Relaxed point defects in Be4WN4 (R3m)

Each is one defect in a periodic cell, named by the atoms that it adds and removes. Nearby atoms may have rearranged, and its site needn't be the most stable one. Unless it was free, the lattice is the bulk crystal's, which may come from another functional.

Be in place of one W atom (Be49N48W11, charge -2), loosely relaxed in r2SCAN:
108
Lattice="-8.5371 4.9289 0 0 9.8578 0 -1.4228 -0.8215 -9.8781" pbc="T T T"
N -2.846 1.643 -9.858
N -4.27 4.125 -9.856
N -1.428 4.111 -9.852
N -7.1 9.028 -9.856
N -1.428 9.033 -9.859
N -8.536 11.498 -9.858
N -5.691 11.496 -9.851
N -7.108 4.112 -9.847
N -8.531 6.573 -9.846
N -5.665 6.588 -9.812
N -2.864 6.589 -9.83
N -4.263 9.01 -9.83
Be -4.263 7.396 -9.582
W -4.264 2.478 -8.62
W -1.419 2.467 -8.622
W -8.541 4.923 -8.62
W -5.68 4.956 -8.607
W -2.851 4.956 -8.615
W -7.088 7.393 -8.608
W -1.437 7.394 -8.619
W -5.671 9.839 -8.616
W -2.853 9.843 -8.618
W -8.524 9.852 -8.62
W -7.114 12.327 -8.622
N -2.842 1.661 -7.202
N -7.124 4.094 -7.2
N -4.267 4.091 -7.202
N -1.413 4.095 -7.206
N -8.554 6.569 -7.201
N -7.128 9.046 -7.202
N -1.405 9.046 -7.209
N -8.52 11.494 -7.202
N -5.697 11.516 -7.207
N -5.762 6.532 -7.112
N -2.771 6.533 -7.125
N -4.264 9.121 -7.126
Be -4.263 5.874 -6.544
Be -5.582 8.158 -6.544
Be -2.953 8.153 -6.543
Be -1.433 0.82 -6.442
Be -5.7 3.289 -6.444
Be -2.843 3.29 -6.444
Be -7.109 5.753 -6.431
Be -1.432 5.756 -6.43
Be -8.539 8.205 -6.444
Be -7.108 10.679 -6.444
Be -4.268 10.668 -6.43
Be -8.543 13.135 -6.442
Be -5.702 6.566 -4.859
N -1.432 0.819 -4.8
N -5.693 3.293 -4.801
N -2.846 3.294 -4.8
N -7.129 5.741 -4.784
N -1.409 5.741 -4.784
N -4.269 5.759 -4.838
Be -2.837 6.568 -4.824
N -8.532 8.209 -4.801
N -5.684 8.21 -4.838
N -2.854 8.21 -4.834
Be -4.268 9.045 -4.825
N -7.107 10.675 -4.8
N -4.269 10.696 -4.784
N -8.543 13.137 -4.8
Be -7.123 4.106 -4.651
Be -4.27 4.128 -4.749
Be -8.543 6.565 -4.651
Be -7.096 9.025 -4.749
Be -1.443 9.024 -4.725
Be -2.85 1.651 -4.649
Be -1.416 4.105 -4.648
Be -8.532 11.492 -4.65
Be -5.689 11.508 -4.648
Be -1.427 0.801 -3.111
Be -5.678 3.302 -3.11
Be -2.864 3.304 -3.106
Be -7.089 5.765 -3.108
Be -4.272 5.783 -3.147
Be -1.452 5.763 -3.111
Be -8.516 8.218 -3.11
Be -5.665 8.195 -3.147
Be -2.876 8.197 -3.131
Be -4.272 10.647 -3.111
Be -7.107 10.654 -3.106
Be -8.557 13.15 -3.111
N -2.848 1.643 -2.432
N -7.114 4.106 -2.433
N -4.271 4.112 -2.416
N -1.424 4.106 -2.435
N -8.538 6.573 -2.433
N -5.689 6.573 -2.392
N -2.853 6.572 -2.402
N -7.111 9.031 -2.416
N -4.272 9.029 -2.402
N -1.426 9.034 -2.425
N -8.537 11.498 -2.432
N -5.693 11.5 -2.435
Be -4.274 2.451 -1.6
Be -1.423 2.463 -1.608
Be -8.534 4.93 -1.602
Be -5.67 4.942 -1.594
Be -2.87 4.953 -1.596
Be -7.092 7.405 -1.594
Be -4.297 7.377 -1.572
Be -1.416 7.384 -1.587
Be -5.683 9.824 -1.596
Be -8.551 9.86 -1.601
Be -2.85 9.868 -1.587
Be -7.115 12.322 -1.608

Be in place of one W atom (Be49N48W11, charge -1, atomic moments summing to 0.9 μB), loosely relaxed in r2SCAN:
108
Lattice="-8.5371 4.9289 0 0 9.8578 0 -1.4228 -0.8215 -9.8781" pbc="T T T"
N -2.849 1.65 -9.854
N -4.261 4.14 -9.852
N -1.424 4.113 -9.851
N -2.856 6.581 -9.85
N -7.099 9.027 -9.855
N -1.444 9.02 -9.858
N -8.534 11.502 -9.856
N -5.688 11.497 -9.851
N -7.117 4.115 -9.847
N -8.534 6.573 -9.848
N -5.666 6.577 -9.82
N -4.258 9.014 -9.837
Be -4.256 7.389 -9.612
W -4.27 2.485 -8.622
W -1.42 2.465 -8.623
W -8.556 4.925 -8.618
W -5.707 4.96 -8.614
W -2.839 4.95 -8.624
W -7.091 7.387 -8.608
W -1.429 7.377 -8.627
W -5.677 9.841 -8.616
W -8.523 9.854 -8.62
W -2.874 9.858 -8.624
W -7.107 12.323 -8.624
N -2.844 1.664 -7.211
N -7.132 4.095 -7.206
N -4.265 4.11 -7.22
N -1.412 4.096 -7.212
N -8.557 6.566 -7.205
N -7.123 9.042 -7.212
N -1.426 9.033 -7.225
N -8.521 11.498 -7.21
N -5.695 11.518 -7.211
N -5.76 6.522 -7.131
N -2.763 6.526 -7.134
N -4.259 9.12 -7.144
Be -4.26 5.874 -6.526
Be -5.581 8.156 -6.534
Be -2.947 8.151 -6.523
Be -1.437 0.822 -6.435
Be -5.7 3.29 -6.437
Be -2.84 3.295 -6.436
Be -7.109 5.753 -6.422
Be -1.437 5.76 -6.417
Be -8.54 8.205 -6.436
Be -7.106 10.681 -6.437
Be -4.266 10.66 -6.422
Be -8.544 13.133 -6.435
N -1.432 0.819 -4.801
N -5.692 3.294 -4.802
N -2.846 3.294 -4.799
N -7.128 5.742 -4.782
N -1.408 5.741 -4.78
N -4.269 5.759 -4.833
Be -5.701 6.565 -4.827
Be -2.836 6.568 -4.789
N -8.531 8.21 -4.801
N -5.683 8.209 -4.838
N -2.853 8.209 -4.829
Be -4.267 9.043 -4.792
N -7.106 10.676 -4.801
N -4.269 10.694 -4.783
N -8.542 13.138 -4.801
Be -4.269 4.129 -4.735
Be -7.097 9.025 -4.738
Be -1.442 9.025 -4.702
Be -2.85 1.651 -4.64
Be -7.122 4.107 -4.65
Be -1.415 4.105 -4.641
Be -8.542 6.565 -4.649
Be -8.531 11.493 -4.638
Be -5.688 11.508 -4.644
Be -1.424 0.805 -3.113
Be -5.678 3.302 -3.11
Be -2.862 3.305 -3.104
Be -7.093 5.763 -3.106
Be -4.272 5.779 -3.144
Be -1.449 5.757 -3.111
Be -8.516 8.217 -3.11
Be -5.668 8.197 -3.146
Be -2.874 8.198 -3.129
Be -7.104 10.655 -3.107
Be -4.275 10.651 -3.111
Be -8.55 13.152 -3.113
N -2.847 1.644 -2.431
N -7.113 4.107 -2.429
N -4.271 4.114 -2.413
N -1.422 4.106 -2.431
N -8.538 6.572 -2.43
N -5.688 6.574 -2.393
N -2.853 6.571 -2.408
N -7.11 9.031 -2.417
N -4.273 9.029 -2.405
N -1.424 9.035 -2.434
N -8.534 11.498 -2.436
N -5.692 11.502 -2.433
Be -4.273 2.453 -1.604
Be -1.421 2.465 -1.613
Be -8.539 4.929 -1.608
Be -5.672 4.942 -1.6
Be -2.87 4.957 -1.6
Be -7.094 7.405 -1.599
Be -4.298 7.375 -1.588
Be -1.406 7.379 -1.608
Be -5.683 9.823 -1.6
Be -8.547 9.859 -1.607
Be -2.849 9.874 -1.602
Be -7.113 12.322 -1.615

Be in place of one W atom (Be49N48W11, charge -3, atomic moments summing to 0.9 μB), loosely relaxed in r2SCAN:
108
Lattice="-8.5371 4.9289 0 0 9.8578 0 -1.4228 -0.8215 -9.8781" pbc="T T T"
N -2.846 1.639 -9.865
N -9.953 4.111 -9.861
N -7.101 4.114 -9.852
N -4.269 4.111 -9.856
N -1.433 4.115 -9.861
N -8.527 6.578 -9.852
N -7.111 9.034 -9.856
N -8.539 11.501 -9.865
N -5.69 11.49 -9.86
N -5.66 6.59 -9.817
N -2.869 6.59 -9.837
N -4.266 9.005 -9.838
Be -4.263 7.396 -9.563
W -4.269 2.462 -8.626
W -1.423 2.466 -8.624
W -8.531 4.928 -8.623
W -2.868 4.948 -8.605
W -5.665 4.951 -8.596
W -7.086 7.404 -8.598
W -1.443 7.404 -8.613
W -5.687 9.831 -8.605
W -2.847 9.834 -8.612
W -8.54 9.855 -8.625
W -7.114 12.324 -8.623
N -2.841 1.658 -7.195
N -7.123 4.093 -7.191
N -4.267 4.074 -7.192
N -1.415 4.095 -7.195
N -8.554 6.571 -7.192
N -7.143 9.054 -7.192
N -1.393 9.054 -7.2
N -8.522 11.497 -7.195
N -5.698 11.514 -7.195
N -5.758 6.533 -7.078
N -2.776 6.536 -7.096
N -4.265 9.115 -7.096
Be -4.262 5.877 -6.55
Be -5.579 8.157 -6.55
Be -2.954 8.152 -6.547
Be -1.431 0.823 -6.444
Be -5.7 3.284 -6.446
Be -2.841 3.286 -6.446
Be -7.115 5.75 -6.434
Be -1.428 5.756 -6.434
Be -8.543 8.208 -6.446
Be -7.112 10.683 -6.446
Be -4.267 10.672 -6.434
Be -8.539 13.136 -6.445
Be -5.704 6.564 -4.908
Be -2.835 6.567 -4.867
Be -4.267 9.047 -4.868
N -1.432 0.818 -4.798
N -5.693 3.293 -4.799
N -2.845 3.294 -4.798
Be -4.269 4.129 -4.759
N -7.131 5.74 -4.783
N -1.408 5.741 -4.783
N -4.269 5.758 -4.839
N -8.531 8.209 -4.799
N -5.684 8.21 -4.839
N -2.853 8.211 -4.832
Be -7.095 9.024 -4.759
N -7.106 10.675 -4.798
N -4.269 10.697 -4.783
N -8.544 13.137 -4.798
Be -1.443 9.025 -4.732
Be -2.85 1.651 -4.638
Be -7.123 4.106 -4.647
Be -1.415 4.106 -4.644
Be -8.543 6.564 -4.647
Be -8.532 11.493 -4.638
Be -5.688 11.508 -4.644
Be -4.272 5.792 -3.152
Be -5.657 8.19 -3.152
Be -1.428 0.798 -3.11
Be -5.675 3.305 -3.11
Be -2.865 3.308 -3.108
Be -7.081 5.769 -3.112
Be -1.46 5.767 -3.113
Be -8.512 8.219 -3.11
Be -2.882 8.194 -3.131
Be -4.272 10.638 -3.113
Be -7.105 10.651 -3.108
Be -8.56 13.151 -3.11
N -2.847 1.646 -2.444
N -7.112 4.107 -2.44
N -4.271 4.114 -2.419
N -1.423 4.107 -2.442
N -8.537 6.573 -2.44
N -5.689 6.573 -2.392
N -2.854 6.571 -2.397
N -7.109 9.03 -2.419
N -4.274 9.029 -2.397
N -1.424 9.035 -2.424
N -8.535 11.498 -2.444
N -5.692 11.5 -2.441
Be -4.271 2.447 -1.601
Be -1.422 2.465 -1.608
Be -8.528 4.934 -1.6
Be -5.664 4.947 -1.592
Be -2.875 4.955 -1.592
Be -7.085 7.407 -1.591
Be -4.298 7.376 -1.558
Be -1.421 7.386 -1.577
Be -5.684 9.819 -1.592
Be -8.553 9.863 -1.601
Be -2.85 9.863 -1.577
Be -7.113 12.322 -1.608

W in place of one N atom (Be48N47W13, charge +1, atomic moments summing to 1.8 μB), loosely relaxed in r2SCAN:
108
Lattice="-8.5371 4.9289 0 0 9.8578 0 -1.4228 -0.8215 -9.8781" pbc="T T T"
N -7.148 4.081 -9.851
N -4.271 4.114 -9.854
N -8.575 6.554 -9.852
N -2.834 6.627 -9.862
N -7.108 9.028 -9.854
N -4.216 9.017 -9.861
N -2.844 1.657 -9.817
N -1.417 4.102 -9.834
N -5.685 6.575 -9.842
N -8.523 11.494 -9.816
N -5.692 11.506 -9.835
W -4.271 2.486 -8.592
W -1.427 2.469 -8.591
W -8.605 4.89 -8.64
W -5.711 4.934 -8.613
W -2.845 4.93 -8.616
W -7.12 7.371 -8.613
W -4.285 7.381 -8.576
W -8.516 9.843 -8.592
W -5.693 9.858 -8.616
W -7.109 12.311 -8.591
W -1.381 7.286 -8.454
W -2.916 9.947 -8.454
N -7.119 4.104 -7.2
N -4.274 4.129 -7.202
N -1.423 4.115 -7.183
N -8.541 6.568 -7.199
N -5.701 6.566 -7.187
N -7.098 9.019 -7.202
N -5.684 11.495 -7.182
N -2.844 1.742 -7.085
N -2.885 6.543 -7.141
N -4.312 9.015 -7.142
N -1.427 9.033 -7.116
N -8.449 11.45 -7.085
Be -7.149 5.729 -6.451
Be -1.361 0.827 -6.413
Be -5.706 3.303 -6.419
Be -2.843 3.324 -6.406
Be -4.237 5.718 -6.415
Be -1.427 5.691 -6.408
Be -8.528 8.191 -6.419
Be -2.85 8.212 -6.387
Be -5.702 8.256 -6.415
Be -7.079 10.66 -6.406
Be -4.32 10.704 -6.408
Be -8.5 13.193 -6.413
Be -2.848 1.667 -4.854
Be -8.517 11.485 -4.854
N -1.421 0.844 -4.801
N -5.67 3.288 -4.802
N -2.84 3.304 -4.778
N -1.409 5.743 -4.79
N -7.078 5.77 -4.83
N -4.251 5.758 -4.785
Be -5.651 6.594 -4.849
N -8.523 8.231 -4.802
N -5.675 8.224 -4.785
N -2.832 8.221 -4.769
N -7.095 10.674 -4.777
N -4.267 10.694 -4.79
N -8.516 13.132 -4.801
Be -1.411 4.098 -4.669
Be -2.827 6.577 -4.658
Be -4.253 9.048 -4.659
Be -1.402 9.047 -4.695
Be -5.692 11.513 -4.669
Be -7.09 4.114 -4.582
Be -4.259 4.117 -4.639
Be -8.518 6.588 -4.582
Be -7.1 9.037 -4.639
Be -1.551 0.896 -3.164
Be -6.885 5.882 -3.219
Be -8.536 12.994 -3.164
Be -5.664 3.284 -3.123
Be -2.85 3.275 -3.109
Be -1.386 5.708 -3.133
Be -4.256 5.77 -3.105
Be -8.524 8.237 -3.123
Be -5.667 8.214 -3.105
Be -2.815 8.231 -3.1
Be -7.124 10.679 -3.109
Be -4.286 10.73 -3.133
N -7.057 4.119 -2.559
N -8.498 6.614 -2.559
N -1.36 9.071 -2.514
N -2.862 1.658 -2.367
N -4.256 4.117 -2.422
N -1.412 4.096 -2.411
N -5.645 6.597 -2.374
N -2.814 6.573 -2.415
N -7.098 9.04 -2.422
N -4.251 9.061 -2.415
N -8.531 11.477 -2.367
N -5.695 11.515 -2.411
Be -8.383 5.017 -2.314
Be -4.28 2.498 -1.578
Be -1.449 2.511 -1.571
Be -5.67 4.94 -1.587
Be -2.846 4.911 -1.601
Be -1.424 7.176 -1.605
Be -7.093 7.404 -1.588
Be -4.256 7.4 -1.585
Be -8.512 9.829 -1.578
Be -5.706 9.864 -1.601
Be -3.034 9.963 -1.605
Be -7.086 12.274 -1.571
W -0.721 9.441 -0.405

W in place of one N atom (Be48N47W13, charge +3), loosely relaxed in r2SCAN:
108
Lattice="-8.5371 4.9289 0 0 9.8578 0 -1.4228 -0.8215 -9.8781" pbc="T T T"
N -5.689 1.654 -9.866
N -4.275 4.122 -9.872
N -5.689 6.58 -9.864
N -9.956 9.039 -9.867
N -7.109 9.032 -9.87
N -2.855 1.678 -9.838
N -8.514 11.48 -9.837
W -2.84 4.936 -8.658
W -5.679 9.863 -8.659
W -4.273 2.486 -8.621
W -1.427 2.472 -8.623
W -8.579 4.912 -8.58
W -5.692 4.942 -8.629
W -7.113 7.388 -8.629
W -4.261 7.399 -8.639
W -1.388 7.36 -8.571
W -8.533 9.848 -8.622
W -2.865 9.91 -8.567
W -7.116 12.321 -8.624
N -2.838 1.693 -7.184
N -7.116 4.099 -7.192
N -4.27 4.128 -7.23
N -1.432 4.123 -7.226
N -8.551 6.581 -7.19
N -5.696 6.573 -7.232
N -2.871 6.57 -7.222
N -7.101 9.031 -7.232
N -4.286 9.019 -7.222
N -1.443 9.028 -7.179
N -8.493 11.488 -7.184
N -5.686 11.491 -7.228
Be -1.454 0.811 -6.394
Be -5.702 3.285 -6.436
Be -2.867 3.278 -6.422
Be -7.132 5.744 -6.436
Be -4.284 5.741 -6.428
Be -1.425 5.732 -6.432
Be -8.546 8.213 -6.436
Be -5.712 8.213 -6.429
Be -2.863 8.208 -6.419
Be -7.134 10.67 -6.423
Be -4.289 10.691 -6.432
Be -8.564 13.128 -6.394
N -1.441 0.815 -4.776
N -5.725 3.27 -4.802
N -2.879 3.275 -4.803
Be -7.143 4.093 -4.778
N -7.155 5.731 -4.789
N -4.313 5.736 -4.797
N -1.455 5.734 -4.819
Be -8.567 6.56 -4.779
N -8.571 8.2 -4.802
N -5.73 8.19 -4.798
N -2.89 8.193 -4.811
N -7.144 10.662 -4.803
N -4.302 10.665 -4.819
N -8.555 13.137 -4.776
Be -4.298 4.094 -4.662
Be -1.465 4.091 -4.719
Be -5.736 6.55 -4.687
Be -2.882 6.553 -4.696
Be -7.144 9.024 -4.662
Be -4.307 9.02 -4.697
Be -5.729 11.479 -4.719
Be -2.871 1.629 -4.637
Be -1.462 9.017 -4.603
Be -8.565 11.492 -4.637
Be -1.469 5.695 -3.163
Be -4.344 10.673 -3.163
Be -1.413 0.806 -3.095
Be -5.701 3.201 -3.139
Be -2.866 3.26 -3.128
Be -7.218 5.694 -3.09
Be -4.298 5.731 -3.123
Be -5.726 8.206 -3.123
Be -2.943 8.163 -3.146
Be -8.619 8.256 -3.139
Be -7.15 10.681 -3.129
Be -8.549 13.166 -3.095
N -2.889 1.615 -2.451
N -4.281 4.054 -2.455
N -1.55 8.966 -2.548
N -7.17 9.059 -2.456
N -8.586 11.484 -2.451
N -1.459 4.091 -2.427
N -2.903 6.526 -2.438
N -4.341 9.016 -2.438
N -5.728 11.484 -2.427
N -5.777 6.527 -2.341
N -7.167 4.108 -2.241
N -8.566 6.53 -2.24
Be -1.505 7.266 -1.721
Be -3.001 9.856 -1.722
Be -4.266 2.409 -1.618
Be -1.457 2.479 -1.588
Be -5.528 4.699 -1.628
Be -2.851 4.908 -1.621
Be -4.328 7.364 -1.6
Be -7.235 7.657 -1.628
Be -8.587 9.894 -1.618
Be -5.716 9.871 -1.62
Be -7.122 12.292 -1.587
Be -6.968 5.84 -0.968
W -0.584 9.522 -0.731
N -1.371 7.53 -0.074
N -2.704 9.839 -0.075
N -5.725 4.954 -0.003
N -7.116 7.359 -0.004

W in place of one N atom (Be48N47W13, charge +5, atomic moments summing to 1.8 μB), loosely relaxed in r2SCAN:
108
Lattice="-8.5371 4.9289 0 0 9.8578 0 -1.4228 -0.8215 -9.8781" pbc="T T T"
N -2.843 1.644 -9.86
N -5.683 1.653 -9.872
N -8.543 6.58 -9.872
W -5.697 4.943 -8.683
W -2.842 4.948 -8.656
W -8.532 9.879 -8.686
W -4.269 2.486 -8.642
W -1.42 2.49 -8.641
W -8.532 4.968 -8.614
W -7.131 7.403 -8.632
W -4.254 7.391 -8.597
W -1.434 7.393 -8.598
W -5.694 9.896 -8.616
W -2.849 9.882 -8.561
W -7.098 12.33 -8.629
N -4.283 4.138 -7.265
N -1.407 4.146 -7.266
N -5.698 6.568 -7.252
N -7.117 9.061 -7.258
N -2.855 1.665 -7.225
N -7.107 4.122 -7.243
N -8.532 6.594 -7.231
N -2.842 6.584 -7.22
N -4.271 9.042 -7.195
N -1.418 9.041 -7.201
N -8.529 11.513 -7.246
N -5.684 11.514 -7.238
Be -1.414 0.833 -6.496
Be -2.853 3.34 -6.48
Be -8.533 8.281 -6.475
Be -5.682 3.27 -6.428
Be -7.029 5.716 -6.424
Be -4.271 5.752 -6.431
Be -1.415 5.769 -6.44
Be -5.7 8.183 -6.421
Be -2.828 8.229 -6.374
Be -7.132 10.701 -6.429
Be -4.34 10.665 -6.409
Be -8.546 13.167 -6.395
N -1.419 0.875 -4.911
Be -2.888 1.659 -4.904
N -2.844 3.299 -4.865
Be -8.488 6.589 -4.914
N -8.536 8.228 -4.86
N -5.683 3.272 -4.815
Be -1.421 4.122 -4.776
N -7.117 5.73 -4.803
N -4.259 5.751 -4.828
N -1.421 5.762 -4.831
N -5.698 8.199 -4.813
N -7.123 10.682 -4.828
N -4.263 10.662 -4.794
N -8.542 13.174 -4.759
Be -7.096 4.096 -4.715
Be -4.272 4.104 -4.723
Be -2.835 6.592 -4.66
N -2.836 8.245 -4.748
Be -7.108 9.034 -4.725
Be -4.284 9.027 -4.729
Be -1.42 9.092 -4.651
Be -8.547 11.524 -4.655
Be -5.7 6.549 -4.585
Be -5.682 11.48 -4.587
Be -1.419 1.294 -3.411
Be -2.826 3.314 -3.185
Be -4.211 5.696 -3.204
Be -1.424 5.716 -3.174
Be -8.554 8.244 -3.184
Be -7.171 10.624 -3.203
Be -5.651 3.257 -3.136
Be -7.224 5.669 -3.08
Be -5.729 8.186 -3.136
Be -2.913 8.233 -3.064
Be -4.157 10.595 -3.077
Be -8.47 13.162 -3.066
N -4.22 4.08 -2.459
N -5.706 6.52 -2.483
N -2.843 6.556 -2.453
N -7.162 9.015 -2.459
N -8.541 11.488 -2.455
N -5.677 11.451 -2.481
N -2.744 1.646 -2.426
N -7.018 4.033 -2.392
N -1.423 4.136 -2.449
N -8.636 6.581 -2.423
N -4.365 8.96 -2.386
Be -5.543 4.963 -1.735
Be -4.312 7.213 -1.707
Be -5.841 9.891 -1.734
Be -7.068 12.142 -1.709
Be -4.227 2.451 -1.629
Be -1.422 2.674 -1.598
Be -2.834 4.908 -1.641
Be -1.423 7.197 -1.627
Be -7.157 7.379 -1.629
Be -8.549 9.84 -1.642
W -1.416 10.018 -1.431
Be -7.212 4.164 -0.761
Be -4.169 9.093 -0.76
N -5.747 4.918 -0.057
N -5.631 9.848 -0.058
N -8.528 4.934 -0.007
N -2.844 4.944 -0.01
N -1.423 7.449 -0.013
N -4.259 7.466 -0.046
N -8.535 9.876 -0.011
N -2.852 9.86 -0.009
N -7.12 12.401 -0.048

W in place of one N atom (Be48N47W13, charge -1), loosely relaxed in r2SCAN:
108
Lattice="-8.5371 4.9289 0 0 9.8578 0 -1.4228 -0.8215 -9.8781" pbc="T T T"
N -4.303 4.102 -9.867
N -1.444 4.096 -9.851
N -5.729 6.555 -9.863
N -7.14 9.015 -9.867
N -5.714 11.495 -9.851
N -2.887 1.684 -9.848
N -8.528 11.45 -9.847
W -8.683 4.848 -8.753
W -4.296 2.484 -8.602
W -1.462 2.466 -8.607
W -5.746 4.922 -8.623
W -2.876 4.921 -8.626
W -7.153 7.357 -8.623
W -4.33 7.361 -8.61
W -8.536 9.829 -8.601
W -5.72 9.843 -8.626
W -7.136 12.29 -8.607
W -1.399 7.242 -8.506
W -2.968 9.96 -8.506
N -7.15 4.091 -7.204
N -4.302 4.117 -7.203
N -1.444 4.104 -7.173
N -2.912 6.529 -7.16
N -8.573 6.554 -7.204
N -5.731 6.554 -7.193
N -7.126 9.009 -7.203
N -4.342 9.006 -7.161
N -5.709 11.491 -7.172
N -2.863 1.748 -7.085
N -1.448 9.025 -7.15
N -8.459 11.439 -7.085
Be -7.218 5.695 -6.491
Be -4.26 5.7 -6.452
Be -5.734 8.254 -6.452
Be -1.39 0.798 -6.411
Be -5.746 3.287 -6.436
Be -2.839 3.284 -6.396
Be -1.386 5.704 -6.422
Be -8.567 8.173 -6.436
Be -2.861 8.21 -6.448
Be -7.116 10.692 -6.396
Be -4.293 10.741 -6.421
Be -8.544 13.19 -6.411
N -7.099 5.763 -4.866
Be -5.681 6.582 -4.906
N -1.412 0.821 -4.767
N -5.684 3.281 -4.808
N -2.845 3.296 -4.766
N -4.274 5.745 -4.82
N -1.421 5.752 -4.794
Be -2.849 6.566 -4.75
N -8.541 8.23 -4.808
N -5.703 8.22 -4.819
N -2.869 8.206 -4.819
Be -4.279 9.043 -4.751
N -7.109 10.681 -4.766
N -4.269 10.686 -4.794
N -8.536 13.16 -4.767
Be -2.828 1.644 -4.677
Be -4.269 4.103 -4.672
Be -1.423 4.107 -4.665
Be -7.122 9.044 -4.672
Be -1.44 9.031 -4.65
Be -8.531 11.521 -4.677
Be -5.696 11.507 -4.665
Be -7.104 4.115 -4.59
Be -8.529 6.583 -4.59
Be -6.941 5.854 -3.264
Be -1.385 0.771 -3.067
Be -5.659 3.291 -3.127
Be -2.846 3.282 -3.104
Be -1.431 5.727 -3.136
Be -4.261 5.779 -3.147
Be -8.52 8.246 -3.127
Be -5.667 8.213 -3.147
Be -2.901 8.188 -3.141
Be -7.121 10.687 -3.104
Be -4.296 10.69 -3.136
Be -8.566 13.208 -3.067
N -7.016 4.163 -2.545
N -8.443 6.636 -2.545
N -1.543 8.971 -2.5
N -2.845 1.639 -2.413
N -4.248 4.105 -2.435
N -1.415 4.109 -2.428
N -2.863 6.543 -2.435
N -5.654 6.597 -2.415
N -4.306 9.042 -2.435
N -7.11 9.061 -2.434
N -8.544 11.51 -2.413
N -5.69 11.513 -2.428
Be -1.483 7.282 -1.681
Be -2.976 9.868 -1.681
Be -4.27 2.454 -1.59
Be -1.436 2.483 -1.593
Be -5.586 4.905 -1.623
Be -2.86 4.922 -1.61
Be -7.878 5.313 -1.643
Be -4.297 7.381 -1.602
Be -7.085 7.502 -1.624
Be -8.55 9.868 -1.59
Be -5.709 9.855 -1.61
Be -7.108 12.308 -1.592
W -0.813 9.393 -0.361
N -5.731 4.886 -0.013
N -7.174 7.385 -0.013
N -1.479 7.367 -0.017
N -2.901 9.83 -0.016

W in place of one N atom (Be48N47W13, charge -3, atomic moments summing to 1.9 μB), loosely relaxed in r2SCAN:
108
Lattice="-8.5371 4.9289 0 0 9.8578 0 -1.4228 -0.8215 -9.8781" pbc="T T T"
N -2.914 1.709 -9.852
N -4.314 4.103 -9.864
N -7.145 9.006 -9.864
N -8.518 11.416 -9.853
N -1.44 4.077 -9.838
N -5.71 6.565 -9.835
N -5.729 11.508 -9.837
W -8.877 4.736 -9.06
W -1.441 2.425 -8.587
W -4.306 2.497 -8.586
W -5.742 4.934 -8.587
W -2.882 4.89 -8.618
W -7.139 7.352 -8.586
W -4.303 7.377 -8.596
W -8.534 9.816 -8.588
W -5.744 9.85 -8.618
W -7.162 12.333 -8.588
W -1.405 7.185 -8.527
W -3.02 9.982 -8.529
N -4.278 4.11 -7.167
N -1.444 4.092 -7.151
N -5.688 6.578 -7.155
N -7.12 9.034 -7.168
N -1.439 9.031 -7.167
N -5.719 11.496 -7.152
N -2.869 1.735 -7.054
N -7.073 4.062 -7.088
N -2.888 6.516 -7.126
N -8.56 6.637 -7.088
N -4.342 9.034 -7.127
N -8.472 11.441 -7.055
Be -1.327 0.777 -6.451
Be -7.29 5.653 -6.518
Be -4.263 5.698 -6.463
Be -2.814 8.239 -6.471
Be -5.736 8.253 -6.463
Be -8.531 13.254 -6.45
Be -5.75 3.295 -6.406
Be -2.836 3.297 -6.403
Be -1.391 5.693 -6.428
Be -8.562 8.166 -6.406
Be -7.104 10.689 -6.402
Be -4.307 10.739 -6.428
Be -5.69 6.577 -4.989
N -7.099 5.763 -4.864
N -1.411 0.821 -4.772
Be -2.823 1.642 -4.78
N -5.667 3.278 -4.774
N -2.838 3.296 -4.761
N -4.274 5.747 -4.821
N -1.422 5.754 -4.792
Be -2.85 6.568 -4.827
N -8.536 8.246 -4.774
N -5.701 8.218 -4.82
N -2.866 8.207 -4.83
Be -4.278 9.041 -4.817
N -7.106 10.687 -4.761
N -4.269 10.685 -4.792
Be -8.53 11.527 -4.77
N -8.535 13.161 -4.771
Be -4.261 4.105 -4.666
Be -7.116 9.05 -4.665
Be -7.098 4.112 -4.635
Be -1.42 4.11 -4.646
Be -8.528 6.59 -4.634
Be -1.435 9.033 -4.648
Be -5.691 11.508 -4.647
Be -6.935 5.858 -3.271
Be -4.257 5.798 -3.152
Be -5.649 8.206 -3.152
Be -2.905 8.183 -3.15
Be -1.392 0.783 -3.08
Be -5.662 3.297 -3.113
Be -2.851 3.264 -3.104
Be -1.429 5.738 -3.138
Be -8.516 8.241 -3.113
Be -7.138 10.691 -3.103
Be -4.284 10.689 -3.138
Be -8.559 13.199 -3.079
N -7.022 4.158 -2.531
N -8.451 6.633 -2.531
N -1.543 8.971 -2.522
N -2.85 1.638 -2.391
N -4.245 4.106 -2.435
N -1.419 4.111 -2.428
N -2.864 6.545 -2.423
N -5.646 6.602 -2.409
N -4.304 9.04 -2.426
N -7.107 9.064 -2.434
N -8.547 11.506 -2.393
N -5.69 11.509 -2.427
Be -1.486 7.268 -1.673
Be -2.989 9.871 -1.673
Be -4.274 2.456 -1.571
Be -1.448 2.489 -1.585
Be -5.578 4.914 -1.611
Be -2.866 4.919 -1.604
Be -7.858 5.325 -1.635
Be -4.29 7.384 -1.574
Be -7.074 7.505 -1.611
Be -8.551 9.863 -1.572
Be -5.713 9.851 -1.604
Be -7.109 12.296 -1.585
W -0.837 9.381 -0.388
N -5.699 4.914 -0.015
N -1.502 7.342 -0.018
N -7.135 7.4 -0.015
N -2.933 9.82 -0.019
